Relaxed structures: P-1 CaGe2O5(100) on P42/nmc ZrO2(101)

2 cells of CaGe2O5(100) on 3 of ZrO2(101), with [011] along [1-1-1]; the film is strained by −2.2% and −4.7% in the plane and +2.5% along its normal. The learned potential PET-MAD placed the film on the substrate, for up to three pairs of terminations. DFT then relaxed up to 6 Å on each side of the interface, with the rest of the substrate held and the rest of the film rigid, and the same atoms of each slab alone.

The interface (16 Ca, 32 Ge, 164 O and 42 Zr atoms), relaxed in r2SCAN+rVV10:
254
Lattice="3.5958 6.3232 0 -7.1917 6.3232 0 0 0 56" pbc="T T F"
O -5.413 5.756 7.314
O -1.818 5.756 7.314
O 1.778 5.756 7.314
O 0.002 2.259 7.53
O -3.594 8.582 7.53
O 0.002 8.582 7.53
Zr -5.399 7.638 8.144
Zr -1.803 7.638 8.144
Zr 1.793 7.638 8.144
Zr -3.577 4.576 8.26
Zr 0.019 4.576 8.26
Zr -3.577 10.899 8.26
O -1.791 3.701 8.832
O 1.805 3.701 8.832
O -1.791 10.024 8.832
O -0.009 0.112 9.092
O -3.604 6.436 9.092
O -0.009 6.436 9.092
O -5.399 7.86 10.228
O -1.803 7.86 10.228
O 1.793 7.86 10.228
O -3.591 4.298 10.496
O 0.005 4.298 10.496
O -3.591 10.621 10.496
Zr 0.002 0.289 11.143
Zr -1.796 3.415 11.089
Zr 1.799 3.415 11.089
Zr -3.594 6.612 11.143
Zr 0.002 6.612 11.143
Zr -1.796 9.738 11.089
O -5.393 5.743 11.715
O -1.797 5.743 11.715
O 1.799 5.743 11.715
O -0.001 2.171 11.995
O -3.597 8.495 11.995
O -0.001 8.495 11.995
O -1.798 3.611 13.178
O 1.798 3.611 13.178
O -1.798 9.934 13.178
O 0 0.022 13.473
O -3.596 6.346 13.473
O 0 6.346 13.473
Zr 0 2.328 14.065
Zr -5.394 5.489 14.065
Zr -1.798 5.489 14.065
Zr 1.798 5.489 14.065
Zr -3.596 8.651 14.065
Zr 0 8.651 14.065
O -5.394 7.795 14.657
O -1.798 7.795 14.657
O 1.798 7.795 14.657
O -3.596 4.206 14.952
O 0 4.206 14.952
O -3.596 10.53 14.952
O -5.394 5.655 16.136
O -1.798 5.655 16.136
O 1.798 5.655 16.136
O 0 2.067 16.431
O -3.596 8.39 16.431
O 0 8.39 16.431
Zr -3.596 4.372 17.023
Zr 0 4.372 17.023
Zr -5.394 7.534 17.023
Zr -1.798 7.534 17.023
Zr 1.798 7.534 17.023
Zr -3.596 10.696 17.023
O -1.798 3.516 17.615
O 1.798 3.516 17.615
O -1.798 9.839 17.615
O -3.596 6.251 17.91
O 0 6.251 17.91
O -3.596 12.575 17.91
O -5.394 7.7 19.094
O -1.798 7.7 19.094
O 1.798 7.7 19.094
O -3.596 4.112 19.389
O 0 4.112 19.389
O -3.596 10.435 19.389
Zr 0 0.094 19.98
Zr -1.798 3.256 19.98
Zr 1.798 3.256 19.98
Zr -3.596 6.417 19.98
Zr 0 6.417 19.98
Zr -1.798 9.579 19.98
O -5.394 5.561 20.572
O -1.798 5.561 20.572
O 1.798 5.561 20.572
O 0 1.973 20.867
O -3.596 8.296 20.867
O 0 8.296 20.867
O -1.83 3.416 22.044
O 1.858 3.423 22.049
O -1.83 9.756 22.051
O -3.597 6.161 22.346
O -0.009 6.172 22.344
O -3.586 12.454 22.346
Zr 0.019 2.099 22.933
Zr -1.801 5.285 22.852
Zr 0.018 8.436 22.943
Zr -3.611 8.482 22.94
Zr -5.398 5.308 22.98
Zr 1.794 5.312 22.966
O -5.392 7.583 23.518
O 1.821 7.612 23.486
O -1.807 7.63 23.583
O -3.662 4.019 23.813
O 0.056 3.969 23.785
O -3.578 10.352 23.888
O -1.729 5.419 24.87
O 1.736 5.527 24.986
O -5.407 5.523 25.135
O -3.617 8.104 25.323
O 0.023 8.119 25.278
O 0.032 1.802 25.379
Zr -3.604 4.123 25.841
Zr -0.011 4.219 25.841
Zr -1.769 7.22 25.785
Zr -3.573 10.543 25.941
Zr -5.372 7.402 25.999
Zr 1.802 7.37 26.057
O -1.799 3.301 26.404
O -1.798 9.565 26.462
O 1.819 3.391 26.577
O -3.226 5.865 26.879
O -0.103 5.95 26.857
O 3.273 5.939 27.019
O -4.986 7.441 28.035
O 1.347 7.693 28.126
Ca 1.751 5.559 28.784
Ca -3.668 5.748 29.064
O -0.769 9.785 29.094
O 0.859 3.473 29.198
Ge -4.946 8.743 29.164
Ge 0.708 8.809 29.262
O -3.599 9.849 29.282
O -1.822 3.786 29.653
O -5.648 5.354 30.222
O -0.114 5.429 30.349
Ge -2.095 9.866 30.427
Ge -0.286 3.616 30.636
O -4.974 7.732 30.631
O -2.189 8.057 30.64
O 0.413 7.84 30.703
O -0.383 1.782 30.827
Ge -6.462 6.724 30.988
Ge -1.013 6.763 31.016
O 2.658 5.835 31.142
O -2.703 5.889 31.268
O -0.785 9.986 31.992
O 1.048 3.625 32.055
O -3.244 9.901 32.144
O -1.424 3.623 32.303
Ge -2.909 4.513 32.327
Ge 2.508 4.527 32.293
Ca 1.688 7.63 32.51
Ca -3.724 7.66 32.481
O -5.944 6.468 32.748
O -0.522 6.488 32.766
O -3.215 5.316 33.9
O 2.222 5.335 33.864
Ca 0.031 4.26 34.092
Ca -1.767 10.583 34.092
Ge -6.317 7.311 34.244
Ge -0.924 7.311 34.244
O -0.569 1.939 34.304
O -2.367 8.262 34.304
O -4.95 8.344 34.515
O 0.443 8.344 34.515
O -1.656 3.777 35.528
O -6.425 6.089 35.477
O -1.032 6.089 35.477
O -3.454 10.1 35.528
Ge -1.758 2.038 35.833
Ge -2.656 5.2 35.833
Ge 2.737 5.2 35.833
Ge -3.556 8.361 35.833
O -3.658 6.622 36.137
O 1.736 6.622 36.137
O -4.281 4.31 36.189
O 1.113 4.31 36.189
O -0.363 2.055 37.151
O -2.161 8.378 37.151
Ge 1.004 3.088 37.422
O -4.744 8.46 37.362
O 0.65 8.46 37.362
Ge -0.794 9.411 37.422
Ca -5.344 6.14 37.574
Ca 0.05 6.14 37.574
O -2.1 5.011 37.769
O -3.898 11.335 37.769
O 0.651 3.894 38.951
O -1.147 10.217 38.951
Ca -1.499 2.766 39.147
Ca -3.297 9.089 39.147
Ge -2.454 5.818 39.299
Ge 2.94 5.818 39.299
O -3.897 6.769 39.359
O 1.497 6.769 39.359
O -6.48 6.851 39.57
O -1.087 6.851 39.57
O -2.561 4.596 40.532
O -4.359 10.919 40.532
O -4.984 8.607 40.583
O 0.41 8.607 40.583
Ge -4.186 3.707 40.888
Ge 1.207 3.707 40.888
Ge -5.085 6.868 40.888
Ge 0.308 6.868 40.888
O -0.417 2.817 41.244
O -5.188 5.129 41.192
O 0.206 5.129 41.192
O -2.215 9.14 41.244
O -3.691 6.885 42.206
O 1.703 6.885 42.206
O -6.274 6.967 42.417
O -0.88 6.967 42.417
Ge -0.526 1.594 42.477
Ge -2.324 7.918 42.477
Ca -1.48 4.647 42.629
Ca -3.278 10.97 42.629
O -3.63 3.518 42.824
O 1.764 3.518 42.824
O -0.916 2.417 43.964
O -2.714 8.74 43.964
Ca -4.919 7.527 44.225
Ca 0.475 7.527 44.225
Ge -3.937 4.343 44.395
Ge 1.456 4.343 44.395
O -5.401 5.257 44.484
O -0.008 5.257 44.484
O -2.466 5.207 44.713
O 2.928 5.207 44.713
O 1.271 2.995 45.498
O -0.527 9.318 45.498
Ge -0.414 2.107 45.702
Ge -2.212 8.43 45.702
O -6.443 7.106 46.001
O -1.049 7.106 46.001
O -3.65 7.387 46.029
O 1.744 7.387 46.029
Ge -1.159 5.293 46.231
Ge -2.957 11.617 46.231
O -1.238 3.465 46.464
O -3.036 9.788 46.464
O -5.014 5.188 47.255
O 0.379 5.188 47.255
O -2.421 5.397 47.613
O 2.973 5.397 47.613
Ge -3.852 6.473 47.561
Ge 1.541 6.473 47.561
Ca -3.166 3.172 47.658
Ca -4.964 9.495 47.658
O -4.22 7.689 48.683
O 1.174 7.689 48.683

The strained slab of P-1 CaGe2O5(100) alone (16 Ca, 32 Ge and 80 O atoms), relaxed in r2SCAN+rVV10:
128
Lattice="3.5958 6.3232 0 -7.1917 6.3232 0 0 0 34.56" pbc="T T F"
O -4.428 7.502 6.965
O 0.965 7.502 6.965
O 0.985 3.472 8.026
Ca -3.646 5.694 7.96
Ca 1.747 5.693 7.96
O -0.813 9.796 8.026
Ge -4.775 8.721 8.086
Ge 0.619 8.721 8.086
O -1.808 3.678 8.383
O -3.606 10.001 8.382
O -5.578 5.412 9.173
O -0.185 5.412 9.174
Ge -0.273 3.577 9.404
Ge -2.071 9.901 9.404
O -0.386 1.759 9.624
O -4.977 7.827 9.629
O 0.417 7.828 9.629
O -2.184 8.082 9.624
Ge -6.41 6.766 9.932
Ge -1.016 6.766 9.932
O -2.701 5.867 10.133
O 2.693 5.867 10.134
O 1.02 3.677 10.916
O -0.778 10.001 10.916
O -1.423 3.601 11.138
O -3.221 9.924 11.138
Ge -2.886 4.512 11.228
Ge 2.507 4.512 11.228
Ca -3.691 7.652 11.416
Ca 1.703 7.652 11.416
O -5.922 6.468 11.68
O -0.528 6.468 11.68
O -3.186 5.316 12.801
O 2.208 5.316 12.801
Ca 0.042 4.256 13.01
Ca -1.756 10.579 13.01
O -0.558 1.935 13.222
Ge -6.307 7.308 13.162
Ge -0.913 7.308 13.162
O -2.356 8.258 13.222
O -4.94 8.34 13.433
O 0.454 8.34 13.433
O -1.645 3.773 14.446
O -6.414 6.085 14.395
O -1.021 6.085 14.395
O -3.443 10.096 14.446
Ge -1.747 2.034 14.751
Ge -2.645 5.196 14.751
Ge 2.748 5.196 14.751
Ge -3.545 8.357 14.751
O -4.27 4.306 15.107
O 1.123 4.306 15.107
O -3.647 6.619 15.055
O 1.747 6.619 15.055
O -0.352 2.051 16.069
O -2.15 8.374 16.069
Ge 1.015 3.084 16.34
O -4.733 8.457 16.28
O 0.661 8.457 16.28
Ge -0.783 9.407 16.34
Ca -5.333 6.136 16.492
Ca 0.061 6.136 16.492
O -2.089 5.008 16.687
O -3.887 11.331 16.687
O 0.661 3.89 17.869
O -1.137 10.214 17.869
Ca -1.488 2.763 18.065
Ca -3.286 9.086 18.065
Ge -2.443 5.814 18.217
Ge 2.951 5.814 18.217
O -3.886 6.765 18.277
O 1.507 6.765 18.277
O -6.47 6.847 18.488
O -1.076 6.847 18.488
O -2.551 4.592 19.45
O -4.349 10.915 19.45
O -4.973 8.603 19.501
O 0.421 8.603 19.501
Ge -4.175 3.703 19.806
Ge 1.218 3.703 19.806
Ge -5.075 6.864 19.806
Ge 0.319 6.864 19.806
O -5.177 5.125 20.11
O 0.217 5.125 20.11
O -0.406 2.813 20.162
O -2.204 9.136 20.162
O -3.68 6.881 21.124
O 1.714 6.881 21.124
O -6.263 6.963 21.335
O -0.869 6.964 21.335
Ge -0.515 1.591 21.395
Ge -2.313 7.914 21.395
Ca -1.469 4.643 21.547
Ca -3.267 10.966 21.547
O -3.619 3.514 21.742
O 1.774 3.514 21.742
O -0.905 2.413 22.882
O -2.703 8.736 22.882
Ca -4.908 7.523 23.143
Ca 0.486 7.523 23.143
Ge -3.926 4.339 23.313
Ge 1.467 4.339 23.313
O -5.39 5.253 23.402
O 0.003 5.253 23.402
O -2.455 5.203 23.631
O 2.939 5.203 23.631
O 1.282 2.991 24.416
O -0.516 9.314 24.416
Ge -0.403 2.103 24.62
Ge -2.201 8.427 24.62
O -6.432 7.103 24.919
O -1.038 7.103 24.919
O -3.639 7.383 24.946
O 1.755 7.383 24.946
Ge -1.148 5.29 25.149
Ge -2.946 11.613 25.149
O -1.228 3.461 25.382
O -3.026 9.784 25.382
O -5.004 5.184 26.173
O 0.39 5.185 26.173
O -2.41 5.393 26.531
O 2.984 5.393 26.531
Ge -3.841 6.47 26.479
Ge 1.552 6.47 26.479
Ca -3.155 3.168 26.576
Ca -4.953 9.491 26.576
O -4.209 7.686 27.601
O 1.185 7.686 27.601

The interface (16 Ca, 32 Ge, 164 O and 42 Zr atoms), relaxed in r2SCAN+rVV10:
254
Lattice="3.5958 6.3232 0 -7.1917 6.3232 0 0 0 56" pbc="T T F"
O -5.413 5.756 7.578
O -1.818 5.756 7.578
O 1.778 5.756 7.578
O 0.002 2.259 7.793
O -3.594 8.582 7.793
O 0.002 8.582 7.793
Zr -5.399 7.638 8.407
Zr -1.803 7.638 8.407
Zr 1.793 7.638 8.407
Zr -3.577 4.576 8.524
Zr 0.019 4.576 8.524
Zr -3.577 10.899 8.524
O -1.791 3.701 9.096
O 1.805 3.701 9.096
O -1.791 10.024 9.096
O -0.009 0.112 9.355
O -3.604 6.436 9.355
O -0.009 6.436 9.355
O -5.399 7.86 10.491
O -1.803 7.86 10.491
O 1.793 7.86 10.491
O -3.591 4.298 10.759
O 0.005 4.298 10.759
O -3.591 10.621 10.759
Zr 0.002 0.289 11.406
Zr -1.796 3.415 11.352
Zr 1.799 3.415 11.352
Zr -3.594 6.612 11.406
Zr 0.002 6.612 11.406
Zr -1.796 9.738 11.352
O -5.393 5.743 11.978
O -1.797 5.743 11.978
O 1.799 5.743 11.978
O -0.001 2.171 12.258
O -3.597 8.495 12.258
O -0.001 8.495 12.258
O -1.798 3.611 13.441
O 1.798 3.611 13.441
O -1.798 9.934 13.441
O 0 0.022 13.736
O -3.596 6.346 13.736
O 0 6.346 13.736
Zr 0 2.328 14.328
Zr -5.394 5.489 14.328
Zr -1.798 5.489 14.328
Zr 1.798 5.489 14.328
Zr -3.596 8.651 14.328
Zr 0 8.651 14.328
O -5.394 7.795 14.92
O -1.798 7.795 14.92
O 1.798 7.795 14.92
O -3.596 4.206 15.215
O 0 4.206 15.215
O -3.596 10.53 15.215
O -5.394 5.655 16.399
O -1.798 5.655 16.399
O 1.798 5.655 16.399
O 0 2.067 16.694
O -3.596 8.39 16.694
O 0 8.39 16.694
Zr -3.596 4.372 17.286
Zr 0 4.372 17.286
Zr -5.394 7.534 17.286
Zr -1.798 7.534 17.286
Zr 1.798 7.534 17.286
Zr -3.596 10.696 17.286
O -1.798 3.516 17.878
O 1.798 3.516 17.878
O -1.798 9.839 17.878
O -3.596 6.251 18.173
O 0 6.251 18.173
O -3.596 12.575 18.173
O -5.394 7.7 19.357
O -1.798 7.7 19.357
O 1.798 7.7 19.357
O -3.596 4.112 19.652
O 0 4.112 19.652
O -3.596 10.435 19.652
Zr 0 0.094 20.244
Zr -1.798 3.256 20.244
Zr 1.798 3.256 20.244
Zr -3.596 6.417 20.244
Zr 0 6.417 20.244
Zr -1.798 9.579 20.244
O -5.394 5.561 20.836
O -1.798 5.561 20.836
O 1.798 5.561 20.836
O 0 1.973 21.13
O -3.596 8.296 21.13
O 0 8.296 21.13
O -1.775 3.431 22.294
O 1.748 3.414 22.324
O -1.752 9.754 22.328
O -3.621 6.132 22.642
O 0.025 6.158 22.605
O -3.611 12.502 22.637
Zr -0.042 2.179 23.175
Zr -5.415 5.295 23.18
Zr 1.779 5.289 23.175
Zr -3.578 8.376 23.208
Zr 0.003 8.427 23.166
Zr -1.791 5.354 23.353
O -1.781 7.547 23.627
O -5.413 7.64 23.858
O 1.788 7.651 23.884
O -3.428 3.937 24.141
O -0.12 4.05 24.086
O -3.592 10.284 24.079
O -5.223 5.422 25.187
O 1.663 5.464 25.189
O 0.007 1.954 25.527
O -1.78 5.63 25.494
O -3.519 7.959 25.659
O -0.079 8.076 25.761
Zr -3.607 4.044 26.147
Zr 0.015 4.114 26.121
Zr -5.48 7.302 26.099
Zr 1.91 7.322 26.139
Zr -3.616 10.47 26.091
O 1.841 3.259 26.629
O -1.794 3.278 26.698
Zr -1.814 7.455 26.66
O -3.583 12.362 26.722
O -1.858 9.606 26.763
O -3.949 5.783 27.333
O 0.354 5.819 27.295
O -5.781 7.551 28.433
O 2.2 7.481 28.473
O -0.582 7.754 28.649
O -3.036 7.755 28.703
Ge -4.332 6.604 28.826
Ge 0.738 6.611 28.809
O -0.134 3.214 29.493
Ge 0.094 1.462 29.772
O -1.736 9.639 29.817
O 0.657 5.548 30.138
Ge -1.76 7.867 30.091
O -4.704 5.709 30.223
O -1.887 5.995 30.208
O -3.681 12.355 30.174
Ge -0.87 4.525 30.429
Ge -2.616 10.959 30.486
O -2.522 3.759 30.702
O -4.269 10.155 30.706
O -5.942 7.97 31.321
O -0.512 7.826 31.508
O -1.239 1.464 31.588
O -3.034 7.805 31.61
Ge -4.469 8.785 31.728
Ge -2.653 2.418 31.782
Ca 1.949 5.552 31.932
Ca -3.416 5.489 31.984
O -0.309 4.33 32.21
O -2.092 10.718 32.256
O -4.787 9.475 33.34
Ca 0.211 2.135 33.429
O -2.976 3.191 33.359
Ca -1.58 8.478 33.498
Ge -0.646 5.191 33.725
O -2.078 6.154 33.758
O 3.301 6.156 33.754
Ge -2.448 11.544 33.762
O -4.669 6.235 33.939
O 0.728 6.205 33.921
O -0.801 3.953 34.915
O -2.599 10.276 34.915
O -1.426 1.641 34.966
O -3.224 7.964 34.966
Ge -2.426 3.064 35.271
Ge -3.326 6.225 35.271
Ge 2.068 6.225 35.271
Ge -4.224 9.387 35.271
O -3.428 4.486 35.574
O 1.966 4.486 35.574
O -5.849 8.497 35.627
O -0.455 8.497 35.627
O -1.931 6.242 36.589
O 3.463 6.242 36.589
O -4.514 6.324 36.799
O 0.88 6.324 36.799
Ge -5.958 7.275 36.859
Ge -0.564 7.275 36.859
Ca 0.28 4.004 37.012
Ca -1.518 10.327 37.012
O -1.87 2.875 37.207
O -3.668 9.199 37.207
O 0.881 1.758 38.389
O -0.917 8.081 38.389
Ca -3.067 6.954 38.584
Ca 2.327 6.954 38.584
Ge -2.224 3.682 38.736
Ge -4.021 10.005 38.736
O -3.667 4.633 38.797
O 1.727 4.633 38.797
O -0.857 4.715 39.008
O -2.654 11.038 39.008
O -2.331 2.46 39.969
O -4.754 6.471 40.021
O 0.64 6.471 40.021
O -4.129 8.783 39.969
Ge -4.855 4.732 40.326
Ge 0.538 4.732 40.326
Ge -5.754 7.894 40.326
Ge -0.36 7.894 40.326
O 0.436 2.993 40.629
O -1.362 9.316 40.629
O -0.187 0.681 40.681
O -1.985 7.004 40.681
O -3.461 4.748 41.643
O 1.933 4.748 41.643
O -0.65 4.831 41.854
Ge -2.094 5.782 41.914
O -2.448 11.154 41.854
Ge -3.892 12.105 41.914
Ca -1.25 2.51 42.066
Ca -3.048 8.834 42.066
O -5.198 7.705 42.261
O 0.196 7.705 42.261
O -2.447 6.604 43.418
O 2.946 6.604 43.418
Ca -4.608 5.498 43.637
Ca 0.786 5.498 43.637
Ge -5.575 8.528 43.77
Ge -0.181 8.528 43.77
O 0.176 3.163 43.854
O -1.622 9.486 43.854
O -2.441 3.288 44.041
O -4.239 9.611 44.041
O -5.697 7.335 45.019
O -0.303 7.335 45.019
O -0.92 4.99 45.134
O -2.718 11.313 45.134
Ge -1.04 3.243 45.322
Ge -2.838 9.566 45.322
Ge -0.104 0.125 45.514
Ge -1.902 6.448 45.514
O -1.24 1.522 45.578
O -3.038 7.845 45.578
O -3.54 5.48 45.711
O 1.854 5.48 45.711
O 0.198 3.294 46.781
O -1.6 9.617 46.781
Ge -3.797 4.313 46.982
Ge 1.597 4.313 46.982
O -2.379 3.297 47.103
Ca -4.628 7.271 47.077
Ca 0.765 7.271 47.077
O -4.176 9.62 47.103
O -6.8 6.473 47.272
O -1.406 6.473 47.272
Ca -1.018 4.682 48.326
Ca -2.816 11.005 48.326
O -4.18 5.238 48.422
O 1.214 5.238 48.422

The strained slab of P-1 CaGe2O5(100) alone (16 Ca, 32 Ge and 80 O atoms), relaxed in r2SCAN+rVV10:
128
Lattice="3.5958 6.3232 0 -7.1917 6.3232 0 0 0 33.6" pbc="T T F"
O -6.361 7.577 6.791
O -0.967 7.577 6.791
O -3.623 7.886 7.168
O 1.771 7.886 7.167
Ge -5.03 7.16 7.76
Ge 0.364 7.16 7.759
Ge -0.36 1.516 8.113
Ge -2.158 7.839 8.113
O -0.026 3.229 8.208
O -4.769 5.524 8.239
O 0.625 5.524 8.239
O -1.824 9.553 8.208
O -1.941 6.107 8.692
O 3.453 6.107 8.692
Ge -0.875 4.637 8.786
Ge -2.673 10.96 8.786
O -2.514 3.881 9.148
O -4.312 10.205 9.148
O -5.477 7.713 9.541
O -0.083 7.713 9.541
O -1.062 1.589 10.076
O -2.86 7.912 10.076
Ge -2.515 2.522 10.194
Ca -3.56 5.631 10.246
Ca 1.834 5.631 10.246
Ge -4.313 8.846 10.194
O -0.284 4.439 10.585
O -2.082 10.762 10.586
O -3.019 3.151 11.754
O -4.817 9.474 11.754
Ca 0.276 2.106 11.88
Ca -1.522 8.429 11.88
Ge -0.67 5.21 12.113
O -2.133 6.127 12.113
O 3.261 6.127 12.113
Ge -2.468 11.533 12.113
O -4.717 6.26 12.344
O 0.676 6.26 12.344
O -1.424 1.643 13.346
O -0.8 3.956 13.295
O -3.222 7.967 13.346
O -2.598 10.279 13.295
Ge -2.425 3.067 13.651
Ge -3.324 6.228 13.651
Ge 2.07 6.228 13.651
Ge -4.223 9.39 13.651
O -3.426 4.489 13.954
O 1.967 4.489 13.954
O -5.848 8.5 14.007
O -0.454 8.5 14.007
O -1.929 6.245 14.969
O 3.464 6.245 14.969
O -4.513 6.327 15.18
O 0.881 6.327 15.18
Ge -5.956 7.278 15.239
Ge -0.562 7.278 15.239
Ca 0.281 4.006 15.392
Ca -1.517 10.33 15.392
O -1.869 2.878 15.587
O -3.667 9.201 15.587
O 0.882 1.761 16.769
O -0.916 8.084 16.769
Ca -3.065 6.956 16.965
Ca 2.328 6.956 16.965
Ge -2.222 3.685 17.116
Ge -4.02 10.008 17.116
O -3.666 4.636 17.177
O 1.728 4.636 17.177
O -0.855 4.718 17.388
O -2.653 11.041 17.388
O -2.33 2.462 18.35
O -4.128 8.786 18.35
O -4.752 6.473 18.401
O 0.642 6.473 18.401
Ge -4.854 4.735 18.706
Ge 0.54 4.735 18.706
Ge -5.753 7.896 18.706
Ge -0.359 7.896 18.706
O 0.437 2.996 19.009
O -1.361 9.319 19.009
O -0.186 0.684 19.062
O -1.984 7.007 19.062
O -3.459 4.751 20.023
O 1.934 4.751 20.023
O -0.649 4.834 20.235
O -2.447 11.157 20.235
Ge -2.092 5.784 20.294
Ge -3.89 12.108 20.294
Ca -1.249 2.513 20.447
Ca -3.047 8.836 20.447
O -5.197 7.708 20.642
O 0.197 7.708 20.642
O -2.446 6.606 21.798
O 2.948 6.606 21.798
Ca -4.606 5.501 22.017
Ca 0.788 5.501 22.017
Ge -5.573 8.531 22.15
Ge -0.18 8.531 22.15
O 0.178 3.166 22.234
O -1.62 9.489 22.234
O -2.44 3.291 22.421
O -4.237 9.614 22.421
O -5.696 7.338 23.399
O -0.302 7.338 23.399
O -0.919 4.993 23.515
O -2.717 11.316 23.515
Ge -1.039 3.246 23.702
Ge -2.837 9.569 23.702
Ge -0.103 0.128 23.894
Ge -1.901 6.451 23.894
O -1.239 1.525 23.959
O -3.037 7.848 23.959
O -3.539 5.483 24.091
O 1.855 5.483 24.091
O 0.199 3.296 25.161
O -1.599 9.62 25.161
Ge -3.795 4.316 25.362
Ge 1.599 4.316 25.362
O -2.377 3.3 25.483
Ca -4.627 7.274 25.457
Ca 0.767 7.274 25.457
O -4.175 9.623 25.483
O -6.799 6.476 25.653
O -1.405 6.476 25.653
Ca -1.017 4.685 26.706
Ca -2.815 11.008 26.706
O -4.178 5.241 26.802
O 1.215 5.241 26.802
